Relaxed structures: Pbcn FeAl3Si2(110) on R-3c Al2O3(0001)

1 cell of FeAl3Si2(110) on 4 of Al2O3(0001), with [1-10] along [10-10]; the film is strained by +1.2% and −3.3% in the plane and +0.8% along its normal. The learned potential PET-MAD placed the film on the substrate, for up to three pairs of terminations. DFT then relaxed up to 6 Å on each side of the interface, with the rest of the substrate held and the rest of the film rigid, and the same atoms of each slab alone.

The interface (100 Al, 12 Fe, 96 O and 24 Si atoms), relaxed in r2SCAN+rVV10:
232
Lattice="0 8.2256 0 -9.4981 0 0 0 0 43.2" pbc="T T F"
Al -4.748 2.742 7.07
Al 0.001 2.742 7.07
Al -7.123 6.855 7.07
Al -2.374 6.855 7.07
O -6.249 0.062 7.263
O -1.5 0.062 7.263
O -8.694 1.268 7.263
O -3.945 1.268 7.263
O -6.427 2.781 7.262
O -1.678 2.781 7.262
O -8.623 4.175 7.263
O -3.874 4.175 7.263
O -6.32 5.381 7.263
O -1.571 5.381 7.263
O -8.802 6.894 7.262
O -4.053 6.894 7.262
Al -7.123 1.37 8.145
Al -2.374 1.37 8.145
Al -4.749 5.483 8.145
Al 0 5.483 8.145
Al -4.749 0 8.409
Al 0 0 8.409
Al -7.123 4.112 8.409
Al -2.374 4.112 8.409
O -7.861 0.089 9.409
O -3.112 0.089 9.409
O -5.646 1.371 9.411
O -0.896 1.371 9.411
O -7.864 2.649 9.409
O -3.115 2.649 9.409
O -5.486 4.202 9.409
O -0.737 4.202 9.409
O -8.02 5.484 9.411
O -3.271 5.484 9.411
O -5.489 6.762 9.409
O -0.74 6.762 9.409
Al -4.749 2.741 10.284
Al 0 2.741 10.284
Al -7.123 6.854 10.284
Al -2.375 6.854 10.284
Al -7.124 1.371 10.741
Al -2.375 1.371 10.741
Al -4.749 5.484 10.741
Al 0 5.484 10.741
O -8.771 1.482 11.587
O -4.022 1.482 11.587
O -6.203 2.742 11.587
O -1.454 2.742 11.587
O -8.771 4.001 11.587
O -4.022 4.001 11.587
O -6.396 5.595 11.587
O -1.647 5.595 11.587
O -8.578 6.855 11.587
O -3.829 6.855 11.587
O -6.396 8.114 11.587
O -1.647 8.114 11.587
Al -4.749 0 12.425
Al 0 0 12.425
Al -7.124 4.113 12.425
Al -2.375 4.113 12.425
Al -4.749 2.742 12.907
Al 0 2.742 12.907
Al -7.124 6.855 12.907
Al -2.375 6.855 12.907
O -8.044 0 13.745
O -3.295 0 13.745
O -5.476 1.26 13.745
O -0.727 1.26 13.745
O -7.851 2.853 13.745
O -3.102 2.853 13.745
O -5.669 4.113 13.745
O -0.92 4.113 13.745
O -7.851 5.372 13.745
O -3.102 5.372 13.745
O -5.476 6.966 13.745
O -0.727 6.966 13.745
Al -7.124 1.371 14.583
Al -2.375 1.371 14.583
Al -4.749 5.484 14.583
Al 0 5.484 14.583
Al -4.749 0 15.066
Al 0 0 15.066
Al -7.124 4.113 15.066
Al -2.375 4.113 15.066
O -6.396 0.111 15.904
O -1.647 0.111 15.904
O -8.578 1.371 15.904
O -3.829 1.371 15.904
O -6.396 2.631 15.904
O -1.647 2.631 15.904
O -8.771 4.224 15.904
O -4.022 4.224 15.904
O -6.203 5.484 15.904
O -1.454 5.484 15.904
O -8.771 6.743 15.904
O -4.022 6.743 15.904
Al -4.749 2.742 16.742
Al 0 2.742 16.742
Al -7.124 6.855 16.742
Al -2.375 6.855 16.742
Al -7.124 1.371 17.225
Al -2.375 1.371 17.225
Al -4.749 5.484 17.225
Al 0 5.484 17.225
O -5.476 1.482 18.063
O -0.727 1.482 18.063
O -8.044 2.742 18.063
O -3.295 2.742 18.063
O -5.476 4.001 18.063
O -0.727 4.001 18.063
O -7.851 5.595 18.063
O -3.102 5.595 18.063
O -5.669 6.855 18.063
O -0.92 6.855 18.063
O -7.851 8.114 18.063
O -3.102 8.114 18.063
Al -4.75 0.006 18.887
Al -7.122 4.119 18.899
Al -2.385 4.113 18.888
Al -9.495 8.225 18.886
Al -4.761 2.739 19.405
Al -0.009 2.719 19.385
Al -7.096 6.864 19.395
Al -2.379 6.864 19.369
O -1.455 0.003 20.233
O -6.214 0.054 20.218
O -8.774 1.253 20.241
O -4.02 1.267 20.241
O -8.587 4.112 20.216
O -3.872 4.124 20.239
O -1.656 5.352 20.169
O -8.762 6.932 20.186
O -4.014 6.957 20.179
O -6.367 2.819 20.333
O -1.642 2.83 20.263
O -6.407 5.344 20.257
Al -0.033 5.473 20.981
Al -7.175 1.339 21.244
Al -2.401 1.366 21.187
Al -4.726 5.516 21.186
Al -7.163 4.104 21.532
Al -2.412 4.106 21.506
Al -9.469 8.177 21.483
Al -4.714 8.195 21.458
O -5.488 6.793 22.199
O -0.726 6.689 22.259
O -7.901 0.019 22.355
O -3.118 0.068 22.351
O -7.882 2.675 22.366
O -3.15 2.692 22.352
O -0.75 4.242 22.352
O -3.237 5.45 22.352
O -0.872 1.27 22.451
O -8.05 5.454 22.518
O -5.548 1.191 22.614
O -5.612 4.255 22.586
Al -2.373 6.83 22.992
Al -4.739 2.749 23.1
Al -0.005 2.754 23.062
Al -6.99 6.891 23.052
Al -0.116 5.476 23.669
Al -1.528 0.942 24.186
Si -5.515 0.696 24.467
Si -5.845 4.732 24.473
Al -7.857 2.97 25.221
Fe -1.158 7.099 25.334
Al -3.071 2.858 25.354
Fe -0.7 2.927 25.393
Fe -5.896 6.846 25.362
Al -3.508 7.086 25.425
Fe -5.464 2.731 25.45
Al -8.275 7.013 25.488
Si -1.711 4.965 25.862
Si -9.491 0.882 26.139
Al -6.875 0.786 26.535
Al -4.412 4.827 26.53
Al -9.209 3.805 27.44
Al -4.468 1.84 27.516
Si -1.712 2.236 27.496
Al -6.845 5.921 27.497
Si -0.222 6.292 27.468
Al -2.126 7.966 27.486
Si -6.471 3.437 27.576
Si -4.904 7.573 27.586
Al -9.39 0.785 28.717
Al -1.998 4.876 28.678
Si -6.582 0.734 29.024
Si -4.792 4.836 29.027
Fe -0.914 2.88 29.606
Fe -0.975 6.982 29.587
Al -8.054 2.832 29.681
Fe -5.691 2.77 29.732
Al -3.299 2.807 29.695
Al -8.086 6.91 29.682
Fe -5.69 6.882 29.733
Al -3.325 6.921 29.69
Si -1.837 0.804 30.403
Si -0.05 4.91 30.396
Al -4.633 0.731 30.676
Al -6.74 4.849 30.673
Si -0.023 2.165 31.795
Al -2.046 3.731 31.811
Si -1.856 6.277 31.793
Al -9.335 7.844 31.81
Al -6.795 1.903 31.862
Si -4.77 3.461 31.856
Al -4.582 6.014 31.861
Si -6.606 7.579 31.86
Al -2.032 0.775 32.924
Al -9.346 4.885 32.921
Si -4.785 0.721 33.229
Si -6.589 4.832 33.224
Fe -0.94 2.846 33.875
Fe -0.943 6.96 33.872
Fe -5.683 2.767 33.968
Al -8.085 6.894 34.05
Fe -5.697 6.879 33.968
Al -8.048 2.843 34.061
Al -3.292 2.787 34.055
Al -3.328 6.953 34.059
Si -0.118 0.792 34.631
Si -1.762 4.907 34.627
Al -6.655 0.717 34.943
Al -4.727 4.829 34.951
Si -1.808 2.063 36.13
Al -9.455 3.679 36.145
Si -0.067 6.177 36.134
Al -1.923 7.787 36.145
Al -4.622 1.95 36.188
Si -6.645 3.466 36.207
Al -6.761 6.068 36.19
Si -4.733 7.574 36.206

The strained slab of Pbcn FeAl3Si2(110) alone (36 Al, 12 Fe and 24 Si atoms), relaxed in r2SCAN+rVV10:
72
Lattice="0 8.2256 0 -9.4981 0 0 0 0 25.6" pbc="T T F"
Al -1.737 0.804 6.869
Al -0.187 4.916 6.874
Si -5.138 0.747 7.27
Si -6.303 4.861 7.272
Al -8.066 2.839 7.542
Al -3.363 6.954 7.544
Al -3.325 2.837 7.593
Al -8.104 6.952 7.592
Fe -0.939 2.88 7.882
Fe -0.991 6.994 7.883
Fe -5.694 2.789 8.001
Fe -5.736 6.903 8.001
Si -9.492 0.823 8.537
Si -1.939 4.935 8.533
Al -6.935 0.759 8.922
Al -4.497 4.872 8.915
Si -1.855 2.178 9.93
Al -9.317 3.735 9.909
Si -0.074 6.291 9.93
Al -2.111 7.848 9.911
Al -4.579 1.901 9.988
Si -6.576 3.477 10.049
Al -6.851 6.014 9.988
Si -4.854 7.59 10.049
Al -9.464 0.795 11.136
Al -1.966 4.907 11.132
Si -6.544 0.719 11.445
Si -4.882 4.832 11.441
Al -8.087 2.82 12.136
Al -3.332 2.825 12.135
Fe -0.959 2.869 12.089
Al -8.096 6.938 12.136
Al -3.34 6.931 12.135
Fe -0.972 6.982 12.09
Fe -5.714 2.767 12.214
Fe -5.714 6.879 12.215
Si -1.861 0.801 12.885
Si -0.073 4.907 12.879
Al -4.657 0.728 13.158
Al -6.764 4.846 13.155
Al -6.818 1.9 14.344
Si -0.046 2.162 14.277
Si -4.793 3.458 14.338
Al -2.07 3.727 14.294
Al -4.605 6.01 14.343
Si -1.88 6.274 14.275
Si -6.629 7.575 14.342
Al -9.358 7.84 14.293
Al -2.055 0.771 15.407
Al -9.37 4.881 15.403
Si -4.809 0.718 15.711
Si -6.612 4.829 15.707
Fe -5.706 2.764 16.45
Fe -0.964 2.843 16.357
Fe -0.966 6.957 16.354
Al -8.072 2.84 16.543
Al -3.316 2.784 16.537
Al -8.108 6.891 16.532
Fe -5.72 6.876 16.451
Al -3.352 6.949 16.541
Si -0.141 0.789 17.113
Si -1.786 4.903 17.109
Al -6.679 0.714 17.425
Al -4.751 4.825 17.433
Si -1.831 2.06 18.612
Al -9.478 3.676 18.627
Si -0.091 6.174 18.616
Al -1.946 7.783 18.627
Al -4.645 1.947 18.67
Si -6.668 3.462 18.689
Al -6.784 6.065 18.672
Si -4.756 7.571 18.688

The interface (100 Al, 12 Fe, 96 O and 24 Si atoms), relaxed in r2SCAN+rVV10:
232
Lattice="0 8.2256 0 -9.4981 0 0 0 0 43.2" pbc="T T F"
Al -4.748 2.742 6.764
Al 0.001 2.742 6.764
Al -7.123 6.855 6.764
Al -2.374 6.855 6.764
O -6.249 0.062 6.956
O -1.5 0.062 6.956
O -8.694 1.268 6.956
O -3.945 1.268 6.956
O -6.427 2.781 6.956
O -1.678 2.781 6.956
O -8.623 4.175 6.956
O -3.874 4.175 6.956
O -6.32 5.381 6.956
O -1.571 5.381 6.956
O -8.802 6.894 6.956
O -4.053 6.894 6.956
Al -7.123 1.37 7.839
Al -2.374 1.37 7.839
Al -4.749 5.483 7.839
Al 0 5.483 7.839
Al -4.749 0 8.102
Al 0 0 8.102
Al -7.123 4.112 8.102
Al -2.374 4.112 8.102
O -7.861 0.089 9.103
O -3.112 0.089 9.103
O -5.646 1.371 9.104
O -0.896 1.371 9.104
O -7.864 2.649 9.102
O -3.115 2.649 9.102
O -5.486 4.202 9.103
O -0.737 4.202 9.103
O -8.02 5.484 9.104
O -3.271 5.484 9.104
O -5.489 6.762 9.102
O -0.74 6.762 9.102
Al -4.749 2.741 9.978
Al 0 2.741 9.978
Al -7.123 6.854 9.978
Al -2.375 6.854 9.978
Al -7.124 1.371 10.434
Al -2.375 1.371 10.434
Al -4.749 5.484 10.434
Al 0 5.484 10.434
O -8.771 1.482 11.28
O -4.022 1.482 11.28
O -6.203 2.742 11.28
O -1.454 2.742 11.28
O -8.771 4.001 11.28
O -4.022 4.001 11.28
O -6.396 5.595 11.28
O -1.647 5.595 11.28
O -8.578 6.855 11.28
O -3.829 6.855 11.28
O -6.396 8.114 11.28
O -1.647 8.114 11.28
Al -4.749 0 12.118
Al 0 0 12.118
Al -7.124 4.113 12.118
Al -2.375 4.113 12.118
Al -4.749 2.742 12.601
Al 0 2.742 12.601
Al -7.124 6.855 12.601
Al -2.375 6.855 12.601
O -8.044 0 13.439
O -3.295 0 13.439
O -5.476 1.26 13.439
O -0.727 1.26 13.439
O -7.851 2.853 13.439
O -3.102 2.853 13.439
O -5.669 4.113 13.439
O -0.92 4.113 13.439
O -7.851 5.372 13.439
O -3.102 5.372 13.439
O -5.476 6.966 13.439
O -0.727 6.966 13.439
Al -7.124 1.371 14.277
Al -2.375 1.371 14.277
Al -4.749 5.484 14.277
Al 0 5.484 14.277
Al -4.749 0 14.76
Al 0 0 14.76
Al -7.124 4.113 14.76
Al -2.375 4.113 14.76
O -6.396 0.111 15.598
O -1.647 0.111 15.598
O -8.578 1.371 15.598
O -3.829 1.371 15.598
O -6.396 2.631 15.598
O -1.647 2.631 15.598
O -8.771 4.224 15.598
O -4.022 4.224 15.598
O -6.203 5.484 15.598
O -1.454 5.484 15.598
O -8.771 6.743 15.598
O -4.022 6.743 15.598
Al -4.749 2.742 16.436
Al 0 2.742 16.436
Al -7.124 6.855 16.436
Al -2.375 6.855 16.436
Al -7.124 1.371 16.918
Al -2.375 1.371 16.918
Al -4.749 5.484 16.918
Al 0 5.484 16.918
O -5.476 1.482 17.756
O -0.727 1.482 17.756
O -8.044 2.742 17.756
O -3.295 2.742 17.756
O -5.476 4.001 17.756
O -0.727 4.001 17.756
O -7.851 5.595 17.756
O -3.102 5.595 17.756
O -5.669 6.855 17.756
O -0.92 6.855 17.756
O -7.851 8.114 17.756
O -3.102 8.114 17.756
Al -4.745 0.003 18.586
Al -0.002 0.003 18.609
Al -7.127 4.103 18.601
Al -2.372 4.109 18.58
Al -4.74 2.739 19.084
Al -0.008 2.729 19.081
Al -7.146 6.849 19.073
Al -2.36 6.883 19.082
O -1.453 0.013 19.949
O -8.704 1.289 19.904
O -4.009 1.266 19.886
O -1.66 2.895 19.872
O -8.571 4.066 19.944
O -3.838 4.158 19.89
O -6.373 5.366 19.881
O -8.818 6.967 19.936
O -4.024 6.958 19.911
O -6.2 8.186 19.92
O -6.401 2.849 20.004
O -1.631 5.452 19.975
Al -4.755 5.497 20.714
Al -7.064 1.3 20.839
Al -9.45 5.427 20.827
Al -2.373 1.43 20.893
Al -4.728 0.019 21.197
Al -0.01 0.091 21.229
Al -2.366 4.165 21.197
Al -7.114 4.151 21.259
O -0.837 1.498 21.91
O -7.981 5.572 21.886
O -3.155 0.132 22.009
O -7.906 0.191 22.033
O -5.627 1.348 22.014
O -3.103 2.753 21.985
O -5.459 4.276 22.108
O -0.801 4.329 22.055
O -3.291 5.517 22.126
O -5.483 6.778 22.143
Al -4.697 2.665 22.645
O -7.817 3.016 22.576
Al -7.226 6.941 22.636
O -0.696 7.128 22.594
Al -0.133 2.854 22.71
Al -2.45 6.981 22.767
Al -4.731 5.529 23.407
Al -7.541 3.346 24.446
Al -0.183 7.482 24.4
Si -7.68 5.937 24.801
Al -2.994 1.526 24.934
Si -0.308 1.823 24.909
Si -4.799 3.359 24.966
Si -3.474 7.175 24.993
Al -0.146 4.605 25.919
Al -7.693 0.493 26.065
Si -3.107 4.628 26.314
Si -4.843 0.421 26.41
Al -6.23 6.501 26.736
Al -1.547 6.74 26.751
Fe -8.711 2.574 26.924
Al -6.359 2.641 26.877
Fe -8.675 6.685 26.915
Al -1.605 2.564 26.964
Fe -3.985 2.501 27.054
Fe -3.885 6.608 27.174
Si -0.111 0.506 27.729
Si -7.814 4.636 27.719
Al -2.826 0.451 28.036
Al -5.018 4.587 28.056
Al -7.503 7.52 29.027
Al -5.052 1.623 29.148
Si -7.776 1.867 29.073
Al -0.284 3.44 29.1
Al -2.764 5.729 29.141
Si -0.07 6.04 29.069
Si -3.026 3.182 29.193
Si -4.806 7.293 29.211
Al -0.208 0.494 30.297
Al -7.604 4.618 30.293
Si -3.022 0.435 30.57
Si -4.801 4.543 30.573
Fe -8.663 2.58 31.237
Fe -8.661 6.693 31.237
Al -6.287 2.528 31.284
Fe -3.908 2.478 31.339
Al -1.537 2.524 31.289
Al -6.287 6.644 31.29
Fe -3.909 6.59 31.339
Al -1.537 6.645 31.293
Si -7.811 0.502 31.995
Si -0.008 4.616 31.991
Al -4.931 0.449 32.299
Al -2.887 4.56 32.297
Si -0.041 1.877 33.376
Al -7.521 3.456 33.436
Si -7.779 5.992 33.376
Al -0.301 7.567 33.439
Al -2.755 1.605 33.508
Si -4.806 3.147 33.474
Al -5.066 5.713 33.504
Si -3.017 7.262 33.477
Al -7.449 0.478 34.5
Al -0.374 4.588 34.495
Si -4.874 0.421 34.845
Si -2.946 4.532 34.843
Fe -8.649 2.541 35.389
Fe -8.669 6.652 35.388
Fe -3.891 2.476 35.52
Fe -3.927 6.589 35.517
Al -6.273 2.522 35.769
Al -1.52 2.504 35.825
Al -6.304 6.616 35.819
Al -1.552 6.63 35.773
Si -9.323 0.466 36.095
Si -8.003 4.58 36.097
Al -3.115 0.436 36.528
Al -4.701 4.548 36.53

The strained slab of Pbcn FeAl3Si2(110) alone (36 Al, 12 Fe and 24 Si atoms), relaxed in r2SCAN+rVV10:
72
Lattice="0 8.2256 0 -9.4981 0 0 0 0 25.6" pbc="T T F"
Si -0.163 1.911 6.833
Si -7.742 6.024 6.832
Al -2.982 1.691 6.889
Si -4.833 3.275 6.927
Al -7.637 3.402 6.858
Al -4.922 5.803 6.887
Si -3.072 7.388 6.928
Al -0.268 7.516 6.86
Al -7.741 0.528 8.181
Al -0.163 4.64 8.178
Si -4.77 0.444 8.502
Si -3.136 4.557 8.502
Al -1.571 2.505 9
Al -6.319 2.586 9.028
Al -6.334 6.616 8.997
Al -1.586 6.696 9.029
Fe -8.703 2.595 9.127
Fe -8.7 6.707 9.125
Fe -3.964 2.502 9.223
Fe -3.942 6.615 9.224
Si -0.118 0.522 9.882
Si -7.789 4.636 9.882
Al -2.845 0.471 10.188
Al -5.059 4.585 10.19
Si -7.807 1.898 11.243
Al -0.33 3.442 11.235
Si -0.102 6.013 11.243
Al -7.574 7.553 11.231
Al -5.067 1.628 11.302
Si -3.038 3.183 11.327
Al -2.837 5.741 11.305
Si -4.866 7.296 11.328
Al -7.646 4.625 12.447
Al -0.25 0.5 12.452
Si -3.064 0.441 12.724
Si -4.844 4.549 12.727
Al -6.33 2.534 13.439
Al -1.58 2.53 13.443
Fe -8.706 2.587 13.392
Al -6.329 6.65 13.445
Fe -8.704 6.699 13.392
Al -1.58 6.651 13.447
Fe -3.951 2.484 13.493
Fe -3.951 6.596 13.494
Si -7.854 0.509 14.15
Si -0.051 4.622 14.145
Al -4.974 0.455 14.454
Al -2.929 4.566 14.451
Si -0.084 1.883 15.53
Si -7.821 5.998 15.53
Si -4.849 3.153 15.629
Al -7.564 3.462 15.591
Si -3.059 7.269 15.632
Al -0.343 7.574 15.593
Al -2.797 1.611 15.663
Al -5.108 5.719 15.659
Al -0.416 4.594 16.649
Al -7.492 0.484 16.655
Si -4.917 0.427 16.999
Si -2.989 4.538 16.998
Fe -8.691 2.547 17.543
Fe -8.712 6.658 17.543
Fe -3.933 2.482 17.674
Fe -3.969 6.595 17.671
Al -6.315 2.529 17.924
Al -1.594 6.636 17.928
Al -1.562 2.51 17.98
Al -6.347 6.622 17.973
Si -9.366 0.472 18.249
Si -8.045 4.586 18.251
Al -3.158 0.442 18.683
Al -4.744 4.554 18.685
